Relaxed surfaces of YBeC5 (Amm2)

Miller indices refer to the conventional cell with roughly a = 3.6 Å, b = 3.9 Å, c = 10.1 Å. A slab's termination, or an adsorbate's site, needn't be the most stable one. Unless it was free, the lattice is the bulk crystal's, which may come from another functional.

A (100) slab (8 Be, 40 C and 8 Y atoms), relaxed in r2SCAN:
56
Lattice="3.8802 0 0 0 10.1526 0 0 0 29.8344" pbc="T T F"
Y 0 10.099 7.871
Be 0 5.778 9.268
Be 1.94 0.728 9.524
C 0.685 1.808 9.479
C 3.195 1.808 9.479
C 1.196 3.187 9.497
C 2.684 3.187 9.497
C 0 4.081 9.523
C 1.259 6.915 9.468
C 2.622 6.915 9.468
C 0.753 8.288 9.546
C 3.127 8.288 9.546
C 1.94 9.205 9.588
Y 1.94 5.057 11.146
Y 0 10.098 11.362
C 0 4.133 13.033
Be 0 5.82 13.042
C 0.685 1.842 13.128
C 3.196 1.842 13.128
C 1.194 3.218 13.064
C 2.686 3.218 13.064
C 1.255 6.911 13.075
C 2.626 6.911 13.075
C 0.743 8.292 13.146
C 3.137 8.292 13.146
Be 1.94 0.747 13.162
C 1.94 9.212 13.178
Y 1.94 5.029 14.85
Y 0 10.106 14.984
C 1.197 3.216 16.689
C 2.683 3.216 16.689
C 0 4.136 16.657
Be 0 5.824 16.672
C 1.256 6.919 16.706
C 2.625 6.919 16.706
Be 1.94 0.744 16.793
C 0.685 1.835 16.759
C 3.195 1.835 16.759
C 0.746 8.294 16.77
C 3.134 8.294 16.77
C 1.94 9.21 16.801
Y 1.94 5.022 18.473
Y 0 10.133 18.689
C 0 4.128 20.246
C 1.187 3.212 20.288
C 2.693 3.212 20.288
Be 0 5.804 20.311
C 0.744 8.263 20.337
C 3.136 8.263 20.337
C 1.94 9.157 20.312
C 0.681 1.839 20.366
C 3.199 1.839 20.366
C 1.255 6.885 20.355
C 2.626 6.885 20.355
Be 1.94 0.701 20.567
Y 1.94 5.023 21.964

A (100) slab (4 Be, 20 C and 4 Y atoms), relaxed in r2SCAN with the first 14 atoms held:
28
Lattice="3.8802 0 0 1.9401 5.0763 0 0 0 28.0176" pbc="T T F"
Be 1.94 0.738 11.284
C 3.196 1.83 11.284
C 4.565 1.83 11.284
C 2.684 3.209 11.284
C 5.076 3.209 11.284
C 3.88 4.128 11.284
Y 1.94 5.019 13.1
Be 1.94 0.738 14.917
C 3.196 1.83 14.917
C 4.565 1.83 14.917
C 2.684 3.209 14.917
C 5.076 3.209 14.917
C 3.88 4.128 14.917
Y 1.94 5.019 16.734
Be 1.94 0.654 7.513
C 0.683 1.784 7.731
C 3.198 1.784 7.731
C 2.692 3.152 7.79
C 5.068 3.152 7.79
C 3.88 4.051 7.835
Y 1.94 5.064 9.375
C 3.88 4.105 18.526
Be 1.94 0.718 18.565
C 3.194 1.805 18.585
C 4.567 1.805 18.585
C 2.686 3.192 18.559
C 5.074 3.192 18.559
Y 1.94 5.01 20.264

A (101) slab (6 Be, 30 C and 6 Y atoms), relaxed in r2SCAN with the first 16 atoms held:
42
Lattice="3.8802 0 0 0 10.7832 0 0 0 25.2955" pbc="T T F"
Y 0 8.281 10.803
Be 0 3.637 11.071
C 1.256 4.666 11.439
C 2.625 4.666 11.439
C 0.744 5.964 11.904
C 3.136 5.964 11.904
C 1.94 6.829 12.213
Y 1.94 2.277 12.514
Be 1.94 8.417 12.782
C 0.684 9.445 13.15
C 3.196 9.445 13.15
C 1.196 10.744 13.614
C 2.684 10.744 13.614
C 0 0.826 13.924
Y 0 7.056 14.224
Be 0 2.413 14.492
Be 0 4.767 7.651
C 1.26 5.796 8.098
C 2.621 5.796 8.098
C 0.751 7.082 8.585
C 3.129 7.082 8.585
C 1.94 7.916 8.926
Y 1.94 3.57 9.084
Be 1.94 9.604 9.278
C 0.68 10.625 9.819
C 3.2 10.625 9.819
C 1.191 1.155 10.238
C 2.69 1.155 10.238
C 0 2.036 10.513
C 1.253 3.402 14.958
C 2.627 3.402 14.958
C 0.75 4.722 15.369
C 3.131 4.722 15.369
C 1.94 5.596 15.628
Y 1.94 0.922 15.945
Be 1.94 7.149 16.275
C 0.686 8.175 16.619
C 3.194 8.175 16.619
C 1.179 9.538 16.85
C 2.702 9.538 16.85
C 0 10.434 16.927
Y 0 5.876 17.561

A (102) slab (4 Be, 20 C and 4 Y atoms), relaxed in r2SCAN with the first 12 atoms held:
28
Lattice="3.8802 0 0 1.9401 6.2427 0 0 0 26.1373" pbc="T T F"
C 1.256 2.444 11.24
C 2.625 2.444 11.24
Y 3.88 6.094 11.619
C 3.136 3.565 12.043
C 4.625 3.565 12.043
C 1.94 4.312 12.578
Be 1.94 5.683 13.559
C 1.256 0.329 14.195
C 2.625 0.329 14.195
Y 3.88 3.979 14.574
C 0.744 1.45 14.998
C 3.136 1.45 14.998
Be 3.881 3.637 7.646
C 2.621 4.566 8.267
C 5.14 4.566 8.267
Y 1.94 2.084 8.702
C 3.132 5.691 9.07
C 4.629 5.691 9.07
C 3.88 0.183 9.616
Be 3.88 1.548 10.613
C 1.94 2.213 15.505
Be 1.94 3.537 16.542
C 3.193 4.392 17.214
C 4.567 4.392 17.214
Y 3.88 1.757 17.507
C 2.703 5.654 17.785
C 5.057 5.654 17.785
C 1.94 0.259 18.087
